Relaxed point defects in Cs2Sr3Cl8 (C2/m)

Each is one defect in a periodic cell, named by the atoms that it adds and removes. Nearby atoms may have rearranged, and its site needn't be the most stable one. Unless it was free, the lattice is the bulk crystal's, which may come from another functional.

One interstitial Pd atom (Cl40Cs10PdSr15), relaxed in r2SCAN+rVV10 with the lattice free:
66
Lattice="0 -8.8129 0 10.6784 22.0323 -6.9989 8.8936 -0.0002 21.0817" pbc="T T T"
Cl 11.17 13.156 -4.11
Cl 11.247 17.739 -3.742
Sr 9.47 15.527 -3.574
Sr 9.266 10.954 -3.361
Cl 7.478 8.73 -3.277
Cl 7.602 13.356 -2.834
Cs 4.788 -0.095 -1.211
Cl 1.903 -2.042 -0.772
Cl 10.276 15.19 -0.828
Cl 1.904 1.855 -0.708
Cl 10.346 11.208 -0.679
Sr 8.187 4.653 0.008
Pd 8.187 10.633 0.008
Cl 6.028 2.396 0.696
Cl 6.098 6.377 0.845
Cs 3.229 4.361 1.187
Cs 11.586 17.531 1.228
Cl 8.772 4.543 2.851
Cl 8.896 8.73 3.294
Sr 7.108 2.142 3.378
Sr 6.904 6.714 3.591
Cl 13.288 13.145 3.731
Cl 5.127 0.113 3.759
Cl 5.204 4.343 4.127
Cl 13.395 17.58 4.183
Cs 2.467 -0.046 5.829
Cs 10.616 4.436 5.864
Cl 7.764 2.435 6.167
Cl 7.656 6.318 6.327
Cl 15.868 15.65 6.316
Cl 15.897 19.544 6.253
Sr 5.747 4.291 6.991
Sr 13.929 17.63 7.046
Cl 3.791 -2.551 7.724
Cl 3.792 -6.449 7.788
Cl 11.956 6.88 7.781
Cl 11.97 10.775 7.772
Cs 9.05 8.821 8.14
Cl 6.297 -4.49 9.86
Cl 14.44 8.825 9.919
Cl 6.402 -0.046 10.305
Cl 14.529 13.229 10.375
Sr 4.519 -2.185 10.48
Sr 12.634 6.543 10.549
Sr 12.634 11.102 10.549
Sr 4.498 -6.751 10.555
Cl 10.738 4.416 10.723
Cl 10.828 8.825 11.18
Cs 8.099 -4.453 12.879
Cs 16.217 8.821 12.959
Cl 13.312 6.88 13.318
Cl 13.298 10.775 13.327
Sr 11.339 0.004 14.052
Sr 19.52 21.916 14.108
Cl 9.4 -1.975 14.782
Cl 9.37 1.918 14.846
Cl 17.612 15.131 14.772
Cl 17.504 11.248 14.932
Cs 6.49 -0.046 15.219
Cs 14.652 13.249 15.234
Cl 11.872 -0.046 16.916
Cl 11.979 4.332 17.368
Sr 10.092 -2.344 17.543
Sr 10.07 2.221 17.617
Cl 8.187 -4.453 17.793
Cl 8.292 -0.084 18.237
